Relaxed structures from a DFT study of AlMe2Cl adsorbed on bare WC(0001), ending in W

They can include metastable forms and reference structures, such as a clean host or a free molecule. Learned potentials proposed many of the starting structures, and made any amorphous part.

A slab (AlC38ClH6W48), relaxed in r2SCAN+rVV10 with the first 36 atoms held:
94
Lattice="10.0706 0 0 -5.0353 8.7213 0 0 0 29" pbc="T T F"
W 0 0 5
W 5.035 0 5
W 2.518 1.454 5
W 7.553 1.454 5
W 0 2.907 5
W 5.035 2.907 5
W -2.518 4.361 5
W 2.518 4.361 5
W 0 5.814 5
W 5.035 5.814 5
W -2.518 7.268 5
W 2.518 7.268 5
C 1.679 0 6.416
C 6.714 0 6.416
C -0.839 1.454 6.416
C 4.196 1.454 6.416
C 1.679 2.907 6.416
C 6.714 2.907 6.416
C -0.839 4.361 6.416
C 4.196 4.361 6.416
C -3.357 5.814 6.416
C 1.679 5.814 6.416
C -0.839 7.268 6.416
C 4.196 7.268 6.416
W 0 0 7.833
W 5.035 0 7.833
W 2.518 1.454 7.833
W 7.553 1.454 7.833
W 0 2.907 7.833
W 5.035 2.907 7.833
W -2.518 4.361 7.833
W 2.518 4.361 7.833
W 0 5.814 7.833
W 5.035 5.814 7.833
W -2.518 7.268 7.833
W 2.518 7.268 7.833
C 6.715 0.002 9.25
C 4.198 1.457 9.252
C 9.23 1.455 9.25
C 1.68 2.91 9.251
C 6.711 2.912 9.258
C -0.842 4.361 9.252
C 4.201 4.361 9.259
C 1.68 5.813 9.251
C 6.711 5.811 9.258
C -0.841 7.268 9.25
C 4.198 7.265 9.252
C -3.356 8.72 9.25
W 5.035 0.002 10.664
W 2.519 1.455 10.665
W 7.55 1.459 10.671
W -0.002 2.909 10.665
W 5.038 2.911 10.683
W 2.524 4.361 10.674
W 7.548 4.361 10.681
W -0.002 5.813 10.665
W 5.037 5.811 10.684
W -2.521 7.263 10.671
W 2.519 7.267 10.665
W -5.035 8.72 10.665
C 6.713 0 12.091
C 4.194 1.45 12.096
C -0.84 1.454 12.091
C 1.676 2.906 12.094
C 6.708 2.92 12.135
C -0.839 4.359 12.098
C 4.211 4.359 12.142
C 1.675 5.812 12.093
C 6.708 5.8 12.135
C -0.841 7.264 12.091
C 4.194 7.269 12.097
C -3.357 8.719 12.091
W -0.008 0.018 13.443
W 2.51 1.438 13.445
W 7.563 1.429 13.45
W 0.017 2.909 13.446
W 0.017 5.813 13.446
W -2.509 7.289 13.449
W 2.508 7.28 13.445
W -0.009 8.705 13.443
W 5.02 2.865 13.525
W -2.478 4.36 13.522
W 2.496 4.359 13.456
W 5.018 5.855 13.525
H 4.549 1.857 15.561
H 4.555 6.862 15.569
Al 5.752 4.362 15.666
Cl -2.149 4.36 16.145
C 4.939 2.651 16.227
C 4.936 6.067 16.241
H 5.699 2.146 16.831
H 4.074 2.925 16.84
H 4.066 5.799 16.848
H 5.696 6.57 16.847

A slab (AlC38ClH6W48), relaxed in r2SCAN+rVV10 with the first 36 atoms held:
94
Lattice="10.0706 0 0 -5.0353 8.7213 0 0 0 29" pbc="T T F"
W 0 0 5
W 5.035 0 5
W 2.518 1.454 5
W 7.553 1.454 5
W 0 2.907 5
W 5.035 2.907 5
W -2.518 4.361 5
W 2.518 4.361 5
W 0 5.814 5
W 5.035 5.814 5
W -2.518 7.268 5
W 2.518 7.268 5
C 1.679 0 6.416
C 6.714 0 6.416
C -0.839 1.454 6.416
C 4.196 1.454 6.416
C 1.679 2.907 6.416
C 6.714 2.907 6.416
C -0.839 4.361 6.416
C 4.196 4.361 6.416
C -3.357 5.814 6.416
C 1.679 5.814 6.416
C -0.839 7.268 6.416
C 4.196 7.268 6.416
W 0 0 7.833
W 5.035 0 7.833
W 2.518 1.454 7.833
W 7.553 1.454 7.833
W 0 2.907 7.833
W 5.035 2.907 7.833
W -2.518 4.361 7.833
W 2.518 4.361 7.833
W 0 5.814 7.833
W 5.035 5.814 7.833
W -2.518 7.268 7.833
W 2.518 7.268 7.833
C 1.677 0 9.255
C 6.718 0.004 9.255
C 4.196 1.455 9.253
C 9.229 1.454 9.264
C 1.675 2.908 9.253
C 6.716 2.908 9.263
C -0.842 4.359 9.257
C 4.199 4.361 9.255
C -3.355 5.811 9.26
C 1.679 5.815 9.253
C -0.841 7.268 9.252
C 4.198 7.269 9.255
W 0 0.001 10.674
W 5.035 0 10.66
W 2.513 1.453 10.662
W 7.553 1.457 10.686
W -0.003 2.908 10.674
W 5.037 2.908 10.671
W -2.515 4.358 10.683
W 2.518 4.363 10.661
W -0.001 5.816 10.662
W 5.04 5.813 10.671
W -2.517 7.264 10.668
W 2.52 7.272 10.665
C 4.181 1.432 12.084
C 9.227 1.449 12.148
C 1.678 2.906 12.095
C 6.719 2.921 12.143
C -0.842 4.363 12.112
C 4.192 4.365 12.102
C 1.679 5.819 12.094
C 6.721 5.797 12.126
C -0.839 7.271 12.094
C 4.19 7.274 12.097
C -3.355 8.718 12.103
C 1.679 8.719 12.108
W 2.542 1.454 13.449
W 4.997 2.888 13.446
W 2.507 4.355 13.441
W 0.013 5.824 13.436
W -2.511 7.289 13.448
W 0.001 8.718 13.443
W 7.491 1.436 13.499
W 0.041 2.953 13.465
W 5.013 5.827 13.455
W 2.511 7.246 13.452
W 5.066 8.664 13.476
W -2.487 4.396 13.551
Cl -0.817 1.434 15.264
Al 5.986 4.134 15.658
H -1.219 4.664 15.696
C -2.183 4.497 16.18
H -2.034 3.639 16.846
H -2.369 5.395 16.781
H 4.092 3.154 17.073
C 4.88 3.889 17.248
H 4.386 4.839 17.48
H 5.463 3.583 18.12

A slab (C36W48), relaxed in r2SCAN+rVV10 with the first 36 atoms held:
84
Lattice="10.0706 0 0 -5.0353 8.7213 0 0 0 25" pbc="T T F"
W 0 0 5
W 5.035 0 5
W 2.518 1.454 5
W 7.553 1.454 5
W 0 2.907 5
W 5.035 2.907 5
W -2.518 4.361 5
W 2.518 4.361 5
W 0 5.814 5
W 5.035 5.814 5
W -2.518 7.268 5
W 2.518 7.268 5
C 1.679 0 6.416
C 6.714 0 6.416
C -0.839 1.454 6.416
C 4.196 1.454 6.416
C 1.679 2.907 6.416
C 6.714 2.907 6.416
C -0.839 4.361 6.416
C 4.196 4.361 6.416
C -3.357 5.814 6.416
C 1.679 5.814 6.416
C -0.839 7.268 6.416
C 4.196 7.268 6.416
W 0 0 7.833
W 5.035 0 7.833
W 2.518 1.454 7.833
W 7.553 1.454 7.833
W 0 2.907 7.833
W 5.035 2.907 7.833
W -2.518 4.361 7.833
W 2.518 4.361 7.833
W 0 5.814 7.833
W 5.035 5.814 7.833
W -2.518 7.268 7.833
W 2.518 7.268 7.833
C 1.679 0.001 9.254
C 6.714 0.001 9.253
C -0.839 1.454 9.253
C 4.196 1.454 9.254
C 1.679 2.908 9.254
C 6.714 2.908 9.254
C -0.839 4.361 9.253
C 4.196 4.361 9.254
C -3.357 5.815 9.254
C 1.679 5.815 9.254
C -0.839 7.268 9.254
C 4.196 7.269 9.254
W 0 0 10.671
W 5.035 0 10.671
W 2.518 1.454 10.671
W 7.553 1.454 10.671
W 0 2.907 10.671
W 5.035 2.907 10.671
W -2.518 4.361 10.671
W 2.518 4.361 10.671
W 0 5.814 10.671
W 5.035 5.814 10.671
W -2.518 7.268 10.671
W 2.518 7.268 10.671
C 4.195 1.452 12.105
C 9.23 1.452 12.105
C 1.677 2.905 12.105
C 6.713 2.905 12.105
C -0.84 4.359 12.105
C 4.195 4.359 12.105
C 1.677 5.813 12.105
C 6.712 5.812 12.105
C -0.84 7.266 12.105
C 4.195 7.266 12.105
C -3.358 8.72 12.105
C 1.677 8.72 12.105
W 0 -0.001 13.461
W 2.517 1.453 13.461
W 7.553 1.453 13.461
W 0 2.906 13.461
W 5.035 2.907 13.462
W -2.518 4.36 13.462
W 2.517 4.36 13.461
W -0.001 5.813 13.461
W 5.034 5.814 13.461
W -2.518 7.267 13.461
W 2.517 7.267 13.461
W -0.001 8.72 13.461

The free adsorbate (AlC2ClH6), relaxed in r2SCAN+rVV10:
10
AlC2ClH6
Al 0.292 0.504 -0.098
C 1.359 -1.104 0.071
H 1.608 -1.496 -0.92
H 0.845 -1.901 0.611
H 2.311 -0.909 0.571
C -1.634 0.631 0.072
H -2.068 -0.206 0.623
H -2.099 0.639 -0.919
H -1.938 1.559 0.561
Cl 1.323 2.283 -0.572

A slab (AlC38ClH6W48), relaxed in rev-vdW-DF2 with the first 36 atoms held:
94
Lattice="10.1008 0 0 -5.0504 8.7475 0 0 0 29.087" pbc="T T F"
W 0 0 5.015
W 5.05 0 5.015
W 2.526 1.458 5.015
W 7.576 1.458 5.015
W 0 2.916 5.015
W 5.05 2.916 5.015
W -2.526 4.374 5.015
W 2.526 4.374 5.015
W 0 5.831 5.015
W 5.05 5.831 5.015
W -2.526 7.29 5.015
W 2.526 7.29 5.015
C 1.684 0 6.435
C 6.734 0 6.435
C -0.842 1.458 6.435
C 4.209 1.458 6.435
C 1.684 2.916 6.435
C 6.734 2.916 6.435
C -0.841 4.374 6.435
C 4.209 4.374 6.435
C -3.367 5.831 6.435
C 1.684 5.831 6.435
C -0.842 7.29 6.435
C 4.209 7.29 6.435
W 0 0 7.857
W 5.05 0 7.857
W 2.526 1.458 7.857
W 7.576 1.458 7.857
W 0 2.916 7.857
W 5.05 2.916 7.857
W -2.526 4.374 7.857
W 2.526 4.374 7.857
W 0 5.831 7.857
W 5.05 5.831 7.857
W -2.526 7.29 7.857
W 2.526 7.29 7.857
C 1.684 0.001 9.278
C 6.735 0.004 9.282
C 4.212 1.461 9.282
C 9.255 1.46 9.281
C 1.683 2.916 9.278
C 6.734 2.916 9.289
C -0.846 4.373 9.281
C 4.212 4.371 9.281
C -3.366 5.828 9.281
C 1.684 5.832 9.278
C -0.841 7.291 9.278
C 4.209 7.29 9.278
W 5.053 0.004 10.703
W 10.098 0.001 10.698
W 2.528 1.46 10.699
W 7.574 1.462 10.716
W -0.005 2.917 10.701
W 5.055 2.916 10.716
W 2.527 4.372 10.698
W 7.573 4.37 10.714
W -0.003 5.831 10.698
W 5.053 5.828 10.701
W -2.524 7.287 10.698
W 2.525 7.293 10.699
C 6.736 0.005 12.143
C 4.212 1.462 12.143
C 9.255 1.458 12.141
C 1.682 2.915 12.129
C -0.851 4.372 12.141
C 4.21 4.37 12.141
C 1.679 5.83 12.126
C 6.737 5.823 12.141
C -0.842 7.289 12.131
C 4.208 7.287 12.129
C -3.366 8.743 12.126
C 6.734 2.916 12.202
W 2.515 1.445 13.486
W 0.023 2.917 13.487
W 2.514 4.386 13.484
W 0.011 5.833 13.488
W 5.04 5.852 13.487
W -2.53 7.299 13.488
W 2.519 7.274 13.486
W -5.035 8.744 13.484
W -0.01 8.731 13.491
W 7.602 1.417 13.563
W 5.002 2.918 13.563
W -2.498 4.42 13.564
H 8.231 0.47 15.557
H 3.867 2.99 15.557
Al 6.653 2.776 15.716
Cl -2.357 4.663 16.197
C 7.729 1.192 16.252
C 4.743 2.918 16.252
H 7.053 0.557 16.849
H 8.553 1.581 16.871
H 4.531 2.017 16.851
H 4.669 3.828 16.869

A slab (AlC38ClH6W48), relaxed in vdW-DF2 with the first 36 atoms held:
94
Lattice="10.3133 0 0 -5.1566 8.9315 0 0 0 29.6989" pbc="T T F"
W 0 0 5.12
W 5.156 0 5.12
W 2.579 1.489 5.12
W 7.735 1.489 5.12
W 0 2.977 5.12
W 5.156 2.977 5.12
W -2.579 4.466 5.12
W 2.579 4.466 5.12
W 0 5.954 5.12
W 5.156 5.954 5.12
W -2.579 7.443 5.12
W 2.579 7.443 5.12
C 1.719 0 6.571
C 6.876 0 6.571
C -0.859 1.489 6.571
C 4.297 1.489 6.571
C 1.719 2.977 6.571
C 6.876 2.977 6.571
C -0.859 4.466 6.571
C 4.297 4.466 6.571
C -3.438 5.954 6.571
C 1.72 5.954 6.571
C -0.859 7.443 6.571
C 4.297 7.443 6.571
W 0 0 8.022
W 5.156 0 8.022
W 2.579 1.489 8.022
W 7.735 1.489 8.022
W 0 2.977 8.022
W 5.156 2.977 8.022
W -2.579 4.466 8.022
W 2.579 4.466 8.022
W 0 5.954 8.022
W 5.156 5.954 8.022
W -2.579 7.443 8.022
W 2.579 7.443 8.022
C 1.719 0 9.471
C 6.877 0.004 9.475
C 4.299 1.49 9.473
C 9.45 1.49 9.475
C 1.718 2.978 9.471
C 6.877 2.978 9.483
C -0.863 4.466 9.475
C 4.3 4.465 9.472
C -3.436 5.952 9.475
C 1.719 5.955 9.471
C -0.859 7.444 9.472
C 4.297 7.443 9.471
W 5.159 0.002 10.922
W 10.311 0.001 10.918
W 2.579 1.489 10.918
W 7.735 1.492 10.939
W -0.006 2.978 10.923
W 5.161 2.978 10.931
W 2.578 4.466 10.917
W 7.735 4.463 10.937
W -0.003 5.954 10.92
W 5.16 5.952 10.92
W -2.577 7.44 10.92
W 2.579 7.446 10.921
C 6.878 0.006 12.396
C 4.295 1.482 12.381
C 9.448 1.487 12.393
C 1.715 2.976 12.377
C 6.887 2.979 12.444
C -0.874 4.466 12.396
C 4.294 4.472 12.377
C 6.882 5.941 12.395
C 1.714 5.953 12.378
C -0.86 7.441 12.38
C 4.298 7.44 12.378
C -3.438 8.926 12.377
W 0.015 -0.001 13.759
W 2.579 1.488 13.766
W 7.746 1.455 13.847
W 0.026 2.978 13.766
W 5.111 2.975 13.783
W 2.581 4.465 13.764
W 0.014 5.955 13.764
W 5.146 5.972 13.765
W 2.574 7.428 13.765
W -2.583 7.455 13.765
W -0.009 8.918 13.769
W -2.56 4.508 13.862
H 8.504 0.543 16.11
Al 6.674 2.721 16.189
Cl -2.438 4.666 16.527
C 7.896 1.204 16.731
H 4.385 3.7 17.099
H 7.225 0.547 17.296
H 4.457 1.942 17.309
C 5.044 2.863 17.329
H 8.604 1.694 17.409
H 5.424 3.009 18.348

A slab (AlC38ClH6W48), relaxed in rev-vdW-DF2 with the first 36 atoms held:
94
Lattice="10.1008 0 0 -5.0504 8.7475 0 0 0 29.087" pbc="T T F"
W 0 0 5.015
W 5.05 0 5.015
W 2.526 1.458 5.015
W 7.576 1.458 5.015
W 0 2.916 5.015
W 5.05 2.916 5.015
W -2.526 4.374 5.015
W 2.526 4.374 5.015
W 0 5.831 5.015
W 5.05 5.831 5.015
W -2.526 7.29 5.015
W 2.526 7.29 5.015
C 1.684 0 6.435
C 6.734 0 6.435
C -0.842 1.458 6.435
C 4.209 1.458 6.435
C 1.684 2.916 6.435
C 6.734 2.916 6.435
C -0.841 4.374 6.435
C 4.209 4.374 6.435
C -3.367 5.831 6.435
C 1.684 5.831 6.435
C -0.842 7.29 6.435
C 4.209 7.29 6.435
W 0 0 7.857
W 5.05 0 7.857
W 2.526 1.458 7.857
W 7.576 1.458 7.857
W 0 2.916 7.857
W 5.05 2.916 7.857
W -2.526 4.374 7.857
W 2.526 4.374 7.857
W 0 5.831 7.857
W 5.05 5.831 7.857
W -2.526 7.29 7.857
W 2.526 7.29 7.857
C 1.682 0 9.282
C 6.738 0.004 9.283
C 4.209 1.459 9.28
C 9.257 1.458 9.291
C 1.68 2.917 9.28
C 6.737 2.916 9.29
C -0.844 4.372 9.284
C 4.211 4.374 9.283
C -3.365 5.828 9.287
C 1.684 5.832 9.28
C -0.843 7.29 9.279
C 4.211 7.29 9.283
W -0.001 0.001 10.707
W 5.051 0 10.693
W 2.52 1.457 10.695
W 7.576 1.462 10.719
W -0.003 2.916 10.708
W 5.052 2.916 10.705
W -2.523 4.372 10.716
W 2.526 4.376 10.694
W -0.001 5.833 10.695
W 5.055 5.831 10.704
W -2.525 7.286 10.701
W 2.528 7.293 10.699
C 4.194 1.435 12.118
C 1.681 2.913 12.132
C -0.846 4.376 12.149
C 4.205 4.38 12.138
C 1.685 5.836 12.129
C -0.841 7.293 12.131
C 4.204 7.295 12.136
C -3.366 8.746 12.138
C 1.686 8.746 12.145
C 9.254 1.453 12.182
C 6.742 2.931 12.18
C 6.742 5.816 12.161
W 7.517 1.442 13.541
W 2.55 1.459 13.488
W 5.01 2.897 13.485
W 0.04 2.961 13.507
W 2.514 4.368 13.482
W 0.015 5.843 13.476
W 5.032 5.843 13.498
W -2.518 7.312 13.486
W 2.519 7.268 13.493
W 0.003 8.745 13.483
W 5.081 8.692 13.518
W -2.496 4.412 13.589
Cl -0.819 1.436 15.314
Al 6.008 4.067 15.706
H -1.261 4.811 15.715
C -2.202 4.555 16.224
H -2.451 5.441 16.834
H -1.959 3.706 16.887
H 4.055 3.131 17.109
C 4.939 3.746 17.324
H 4.583 4.718 17.707
H 5.532 3.261 18.114

A slab (AlC38ClH6W48), relaxed in vdW-DF2 with the first 36 atoms held:
94
Lattice="10.3133 0 0 -5.1566 8.9315 0 0 0 29.6989" pbc="T T F"
W 0 0 5.12
W 5.156 0 5.12
W 2.579 1.489 5.12
W 7.735 1.489 5.12
W 0 2.977 5.12
W 5.156 2.977 5.12
W -2.579 4.466 5.12
W 2.579 4.466 5.12
W 0 5.954 5.12
W 5.156 5.954 5.12
W -2.579 7.443 5.12
W 2.579 7.443 5.12
C 1.719 0 6.571
C 6.876 0 6.571
C -0.859 1.489 6.571
C 4.297 1.489 6.571
C 1.719 2.977 6.571
C 6.876 2.977 6.571
C -0.859 4.466 6.571
C 4.297 4.466 6.571
C -3.438 5.954 6.571
C 1.72 5.954 6.571
C -0.859 7.443 6.571
C 4.297 7.443 6.571
W 0 0 8.022
W 5.156 0 8.022
W 2.579 1.489 8.022
W 7.735 1.489 8.022
W 0 2.977 8.022
W 5.156 2.977 8.022
W -2.579 4.466 8.022
W 2.579 4.466 8.022
W 0 5.954 8.022
W 5.156 5.954 8.022
W -2.579 7.443 8.022
W 2.579 7.443 8.022
C 1.717 0 9.475
C 6.879 0.004 9.476
C 4.297 1.49 9.474
C 9.452 1.489 9.486
C 1.715 2.978 9.474
C 6.878 2.977 9.484
C -0.862 4.464 9.478
C 4.299 4.466 9.476
C -3.436 5.951 9.48
C 1.719 5.955 9.473
C -0.861 7.444 9.471
C 4.299 7.444 9.476
W 0 0 10.928
W 5.156 0.001 10.912
W 2.572 1.489 10.915
W 7.736 1.491 10.94
W -0.003 2.977 10.929
W 5.157 2.978 10.925
W -2.575 4.462 10.936
W 2.579 4.469 10.913
W 0 5.957 10.914
W 5.161 5.952 10.924
W -2.578 7.439 10.918
W 2.582 7.448 10.918
C 6.877 0 12.393
C 4.282 1.471 12.368
C 9.451 1.483 12.441
C 1.713 2.977 12.382
C 6.878 2.982 12.429
C -0.857 4.467 12.396
C 4.293 4.471 12.39
C 6.882 5.941 12.405
C 1.719 5.96 12.377
C -0.858 7.446 12.377
C 4.297 7.446 12.388
C -3.439 8.927 12.388
W 2.608 1.49 13.762
W 7.669 1.465 13.82
W 0.042 3.032 13.79
W 5.119 2.964 13.771
W -2.559 4.509 13.842
W 2.565 4.462 13.755
W 0.008 5.964 13.752
W 5.139 5.964 13.778
W 2.57 7.415 13.766
W -2.568 7.466 13.759
W -5.12 8.867 13.798
W 0.003 8.927 13.756
Cl -0.834 1.464 15.677
Al 6.191 4.092 16.069
H -1.411 4.926 16.27
C -2.316 4.643 16.802
H 4.12 3.015 17.247
H -2.597 5.509 17.415
H -2.054 3.805 17.459
C 4.962 3.633 17.557
H 4.555 4.565 17.969
H 5.503 3.118 18.358
